Relaxed point defects in Ca2Sn (Fm-3m)

Each is one defect in a periodic cell, named by the atoms that it adds and removes. Nearby atoms may have rearranged, and its site needn't be the most stable one. Unless it was free, the lattice is the bulk crystal's, which may come from another functional.

One interstitial Sn atom (Ca32Sn17, charge -2), relaxed in r2SCAN:
49
Lattice="-7.5439 7.5439 -7.5439 7.5439 7.5439 -7.5439 -7.5439 -7.5439 -7.5439" pbc="T T T"
Sn -7.579 3.747 -18.83
Ca -5.703 5.627 -16.975
Ca -1.916 5.628 -16.966
Ca -1.916 9.411 -16.966
Ca -5.661 1.846 -16.925
Ca -1.958 1.843 -16.923
Ca -9.459 1.904 -16.841
Sn -7.421 -0.025 -15.055
Sn -0.197 -0.027 -15.053
Sn -3.808 3.818 -15.055
Sn -7.524 7.518 -15.05
Sn -0.098 7.518 -15.05
Sn -3.81 11.219 -15.053
Ca -9.466 1.89 -13.273
Ca -5.669 -1.897 -13.182
Ca -1.963 -1.894 -13.181
Ca -5.662 1.847 -13.183
Ca -1.953 1.845 -13.182
Ca 1.855 5.671 -13.171
Ca 1.856 9.357 -13.171
Ca -5.704 5.62 -13.145
Ca -1.916 5.624 -13.138
Ca -1.914 9.415 -13.142
Sn -11.354 -0.02 -11.381
Sn -7.586 -3.794 -11.281
Sn -3.81 -0.023 -11.267
Sn -7.584 3.745 -11.284
Sn -0.034 3.747 -11.284
Sn 3.736 7.517 -11.292
Sn -3.807 7.523 -11.165
Ca -5.692 -1.87 -9.389
Ca -1.928 -1.873 -9.389
Ca -5.696 1.822 -9.391
Ca -1.93 1.826 -9.389
Ca 1.837 1.868 -9.419
Ca 1.883 5.649 -9.378
Ca 5.589 5.648 -9.379
Ca -5.706 -5.64 -9.293
Ca -5.703 5.597 -9.312
Ca -1.911 5.589 -9.296
Sn -3.811 -3.548 -7.507
Sn -3.815 3.502 -7.509
Sn -3.813 7.517 -7.54
Ca -5.698 -5.656 -5.727
Ca -5.704 5.6 -5.724
Ca -1.932 5.603 -5.726
Ca -1.931 -1.874 -5.625
Ca -1.931 1.826 -5.627
Ca 1.841 1.872 -5.594

One interstitial Sn atom (Ca32Sn17, charge -1, atomic moments summing to 0.4 μB), relaxed in r2SCAN:
49
Lattice="-7.5439 7.5439 -7.5439 7.5439 7.5439 -7.5439 -7.5439 -7.5439 -7.5439" pbc="T T T"
Sn -7.58 3.749 -18.827
Ca -5.705 5.623 -16.955
Ca -1.916 5.624 -16.956
Ca -1.916 9.415 -16.955
Ca -9.407 1.87 -16.875
Ca -5.645 1.852 -16.928
Ca -1.975 1.851 -16.93
Sn -7.38 -0.026 -15.056
Sn -0.24 -0.024 -15.053
Sn -3.809 3.822 -15.052
Sn -7.551 7.519 -15.05
Sn -0.07 7.519 -15.052
Sn -3.811 11.215 -15.052
Ca -5.649 -1.902 -13.177
Ca -1.974 -1.901 -13.178
Ca -9.418 1.86 -13.237
Ca -5.648 1.851 -13.179
Ca -1.973 1.852 -13.176
Ca 1.795 1.863 -13.233
Ca -5.706 5.62 -13.15
Ca 1.85 5.648 -13.169
Ca -1.912 9.418 -13.152
Ca 1.851 9.389 -13.169
Ca 1.796 13.176 -13.235
Ca -1.913 5.622 -13.149
Sn -11.356 -0.024 -11.373
Sn -7.585 -3.794 -11.283
Sn -7.585 3.745 -11.284
Sn -0.036 3.745 -11.283
Sn 3.733 7.518 -11.325
Sn -3.811 -0.024 -11.237
Sn -3.808 7.52 -11.176
Ca -5.696 -1.894 -9.395
Ca -1.926 -1.894 -9.393
Ca -5.696 1.845 -9.394
Ca -1.925 1.844 -9.395
Ca 1.837 1.87 -9.411
Ca 1.899 5.642 -9.386
Ca 5.569 5.642 -9.384
Ca -5.758 -5.674 -9.333
Ca -5.755 5.625 -9.333
Ca -1.862 5.622 -9.333
Sn -3.811 -3.708 -7.512
Sn -3.809 3.657 -7.511
Sn -3.811 7.519 -7.536
Ca -1.874 5.633 -5.69
Ca -1.928 -1.896 -5.625
Ca -1.926 1.846 -5.623
Ca 1.837 1.873 -5.604

Ca in place of one Sn atom (Ca33Sn15, charge +2, atomic moments summing to 0.5 μB), relaxed in r2SCAN:
48
Lattice="-7.5439 7.5439 -7.5439 7.5439 7.5439 -7.5439 -7.5439 -7.5439 -7.5439" pbc="T T T"
Ca -5.498 5.543 -20.57
Ca -5.483 9.548 -20.564
Ca -5.664 5.668 -16.961
Ca -5.663 9.415 -16.96
Ca -1.872 5.685 -16.947
Ca -1.872 9.405 -16.949
Sn -7.543 -0.005 -15.065
Sn -11.286 3.783 -15.079
Sn -3.802 3.783 -15.079
Sn -7.543 7.542 -15.105
Sn 0.001 7.545 -15.083
Ca -9.401 -1.884 -13.195
Ca -5.686 -1.885 -13.196
Ca -9.397 1.88 -13.196
Ca -5.69 1.879 -13.197
Ca -5.664 5.682 -13.244
Ca -1.869 5.671 -13.22
Ca -5.663 9.403 -13.247
Ca -1.869 9.418 -13.217
Ca -2.045 -2.001 -13.024
Ca -2.061 2.006 -13.02
Sn -3.723 7.542 -11.364
Sn -11.257 -0.002 -11.281
Sn -3.83 -0.002 -11.281
Sn -7.543 3.8 -11.3
Sn 0 3.784 -11.319
Sn 0.001 11.296 -11.313
Ca -5.403 5.494 -9.62
Ca 5.405 5.493 -9.62
Ca -5.39 9.603 -9.63
Ca 5.39 9.604 -9.63
Ca -5.67 -1.86 -9.403
Ca -1.879 -1.876 -9.417
Ca -5.67 1.861 -9.404
Ca -1.879 1.871 -9.416
Ca -1.832 5.669 -9.423
Ca 1.834 5.669 -9.424
Ca -1.829 9.412 -9.421
Ca 1.83 9.412 -9.421
Sn -3.743 3.761 -7.536
Sn 3.746 3.76 -7.536
Ca -5.673 -1.873 -5.676
Ca -1.879 -1.863 -5.7
Ca -5.672 1.874 -5.673
Ca -1.879 1.859 -5.703
Sn -3.82 -0.002 -3.82
Sn 0.001 3.741 -3.756
Ca -0.001 0.028 -0.118

One interstitial Ca atom (Ca73Sn36, charge +2), relaxed in r2SCAN:
109
Lattice="0 -7.5439 15.0877 15.0877 0 7.5439 -7.5439 15.0877 0" pbc="T T T"
Ca 1.88 1.885 1.894
Ca -1.88 5.656 1.889
Ca -1.884 9.416 1.893
Ca -5.661 13.208 1.891
Sn 3.779 -0.009 3.763
Sn -0.005 3.772 3.788
Sn -3.772 7.543 3.771
Sn -0.012 11.316 3.754
Ca 1.906 -1.907 5.643
Ca -1.882 1.878 5.649
Ca -1.881 5.667 5.644
Ca 1.899 9.448 5.637
Ca 1.891 1.873 5.656
Ca 5.666 1.878 5.663
Ca 9.432 1.878 5.659
Ca 1.897 5.664 5.656
Ca 5.659 5.652 5.668
Ca -5.663 9.429 5.652
Ca -1.885 9.435 5.653
Ca 5.651 9.426 5.663
Ca -1.884 13.2 5.664
Ca 1.879 13.203 5.655
Sn 0.033 -0.04 7.51
Sn 7.544 -0.001 7.543
Sn 3.765 3.764 7.549
Sn 11.316 3.787 7.53
Sn 0.033 7.574 7.503
Sn 3.78 11.322 7.536
Sn 15.056 0.037 7.574
Sn 7.512 7.512 7.581
Sn -3.771 11.299 7.555
Sn -3.771 3.773 7.686
Ca -1.772 1.776 9.318
Ca -1.776 5.769 9.319
Ca 1.893 -1.891 9.427
Ca 5.657 -1.88 9.426
Ca 9.423 -1.88 9.422
Ca 1.893 1.881 9.417
Ca 5.666 1.883 9.43
Ca 9.429 1.887 9.421
Ca 13.184 1.904 9.441
Ca 5.646 5.638 9.448
Ca 1.894 5.66 9.422
Ca 9.429 5.651 9.433
Ca -5.67 9.437 9.426
Ca -1.875 9.436 9.425
Ca 1.886 9.434 9.417
Ca 5.648 9.422 9.429
Ca 9.426 9.419 9.44
Ca 5.654 13.212 9.429
Sn 0 -3.773 11.314
Sn 3.757 0.011 11.313
Sn 11.31 0.006 11.322
Ca -3.771 3.769 11.313
Sn -0.143 3.772 11.318
Sn 7.557 3.77 11.331
Sn -3.775 7.4 11.315
Sn 3.754 7.538 11.316
Sn -0.007 11.307 11.308
Sn 7.549 11.313 11.296
Ca 1.876 -5.646 13.205
Ca -1.873 -1.894 13.202
Ca 1.887 -1.892 13.205
Ca 5.638 -1.899 13.182
Ca 9.418 -1.888 13.196
Ca 13.209 -1.887 13.19
Ca 1.895 1.883 13.213
Ca 5.655 1.884 13.194
Ca 9.426 1.874 13.195
Ca 1.898 5.661 13.21
Ca 5.653 5.662 13.2
Ca 9.429 5.669 13.193
Ca -1.879 9.436 13.204
Ca 1.887 9.439 13.208
Ca 5.642 9.445 13.184
Ca -1.774 1.774 13.311
Ca -5.771 5.764 13.309
Ca -1.778 5.768 13.312
Sn -3.772 3.768 14.943
Sn 3.771 -3.791 15.081
Sn 11.318 -3.755 15.092
Sn 0.035 -0.035 15.121
Sn 7.505 -0.033 15.054
Sn 3.772 3.771 15.086
Sn 0.039 7.575 15.118
Sn 7.51 7.577 15.052
Ca 9.321 1.775 16.86
Ca 9.319 5.768 16.862
Ca 5.67 -5.659 16.977
Ca 9.45 -5.647 16.991
Ca 1.902 -1.902 16.989
Ca 5.659 -1.897 16.965
Ca 9.423 -1.894 16.969
Ca 13.212 -1.9 16.968
Ca 1.891 1.88 16.973
Ca 5.645 1.88 16.962
Ca -1.882 5.668 16.978
Ca 1.89 5.659 16.979
Ca 5.65 5.658 16.96
Ca 5.657 9.434 16.968
Sn 7.552 -3.765 18.865
Sn 3.791 0.004 18.857
Sn 11.32 0.143 18.858
Sn 7.687 3.769 18.854
Sn 3.788 7.531 18.86
Ca 13.196 -5.655 20.745
Ca 9.42 -1.893 20.748
Ca 5.652 5.661 20.755
Ca 9.32 1.773 20.853

One Ca vacancy (Ca71Sn36, charge -2), relaxed in r2SCAN:
107
Lattice="0 -7.5439 15.0877 15.0877 0 7.5439 -7.5439 15.0877 0" pbc="T T T"
Ca -1.891 5.669 1.943
Ca -1.885 9.417 1.89
Ca -5.657 13.49 1.893
Sn 3.766 7.488 3.755
Sn -3.81 7.582 3.791
Sn 0.029 11.263 3.782
Sn 3.884 -0.112 3.884
Sn -0.104 3.876 3.884
Ca 1.892 1.884 5.371
Ca 5.648 5.631 5.638
Ca 5.65 9.372 5.643
Ca 1.941 -1.893 5.679
Ca 5.679 1.831 5.666
Ca -1.884 1.935 5.675
Ca 9.442 1.883 5.66
Ca -1.935 5.706 5.714
Ca 1.84 5.658 5.67
Ca -1.888 9.422 5.676
Ca 1.889 9.384 5.66
Ca -5.671 9.452 5.692
Ca -1.832 13.147 5.714
Ca 1.893 13.184 5.657
Sn 0.015 0.009 7.521
Sn 3.77 3.763 7.508
Sn 7.553 7.543 7.545
Sn 3.761 11.268 7.529
Sn 7.596 -0.009 7.574
Sn -3.793 3.791 7.584
Sn 11.353 3.764 7.558
Sn -0.016 7.553 7.592
Sn -3.764 11.286 7.597
Ca 1.898 1.893 9.347
Ca 1.889 -1.887 9.444
Ca 5.675 -1.885 9.438
Ca 9.474 -1.887 9.434
Ca -1.881 1.881 9.437
Ca 5.691 1.898 9.409
Ca 9.527 1.888 9.436
Ca 13.499 1.881 9.435
Ca 1.887 5.647 9.432
Ca 5.653 5.652 9.402
Ca 9.442 5.678 9.425
Ca 1.888 9.427 9.434
Ca 5.668 9.428 9.432
Ca 9.423 9.513 9.442
Ca 5.657 13.19 9.386
Ca -1.902 5.665 9.488
Ca -5.66 9.424 9.529
Ca -1.886 9.427 9.476
Sn 7.59 -3.757 11.308
Sn 3.79 0.038 11.278
Sn 11.371 0.017 11.311
Sn 0 3.763 11.318
Sn 7.56 3.784 11.305
Sn 3.777 7.538 11.323
Sn 7.553 11.352 11.315
Sn 0.007 -3.785 11.354
Sn -3.791 7.549 11.372
Ca -1.864 -1.908 13.225
Ca 1.943 -1.881 13.191
Ca 9.486 -1.87 13.195
Ca 13.228 -1.865 13.193
Ca 5.713 -1.838 13.155
Ca -1.883 1.88 13.228
Ca 1.879 1.873 13.182
Ca 5.671 1.907 13.191
Ca 9.455 1.9 13.195
Ca -5.709 5.64 13.203
Ca -1.908 5.667 13.229
Ca 1.857 5.663 13.208
Ca 5.657 5.659 13.202
Ca 9.408 5.669 13.215
Ca 1.886 9.429 13.214
Ca -1.876 9.475 13.202
Ca 5.663 9.458 13.197
Ca 1.889 -5.662 13.501
Sn 3.883 -3.669 14.984
Sn 11.317 -3.773 15.097
Sn 0.013 -0.038 15.096
Sn 7.583 0.021 15.069
Sn -3.782 3.795 15.103
Sn 3.76 3.755 15.076
Sn -0.038 7.545 15.097
Sn 7.531 7.555 15.104
Ca 5.674 -1.888 16.924
Ca 5.37 -5.664 16.976
Ca 9.346 -5.67 16.968
Ca 1.891 -2.185 16.98
Ca 9.436 -1.891 16.979
Ca 13.227 -1.89 16.98
Ca 1.891 1.787 16.972
Ca 5.649 1.86 16.959
Ca 9.433 1.882 16.977
Ca -1.879 5.637 17.029
Ca 1.863 5.624 16.962
Ca 5.646 5.645 16.952
Ca 9.415 5.666 17
Ca 5.637 9.436 16.987
Sn 7.523 3.732 18.838
Sn 3.733 7.525 18.822
Sn 7.52 -3.787 18.851
Sn 11.324 -0.009 18.869
Ca 13.191 -5.714 20.74
Ca 9.435 -1.911 20.75
Ca 5.609 5.602 20.698
Ca 9.434 1.88 20.751
Sn 7.438 7.432 22.528
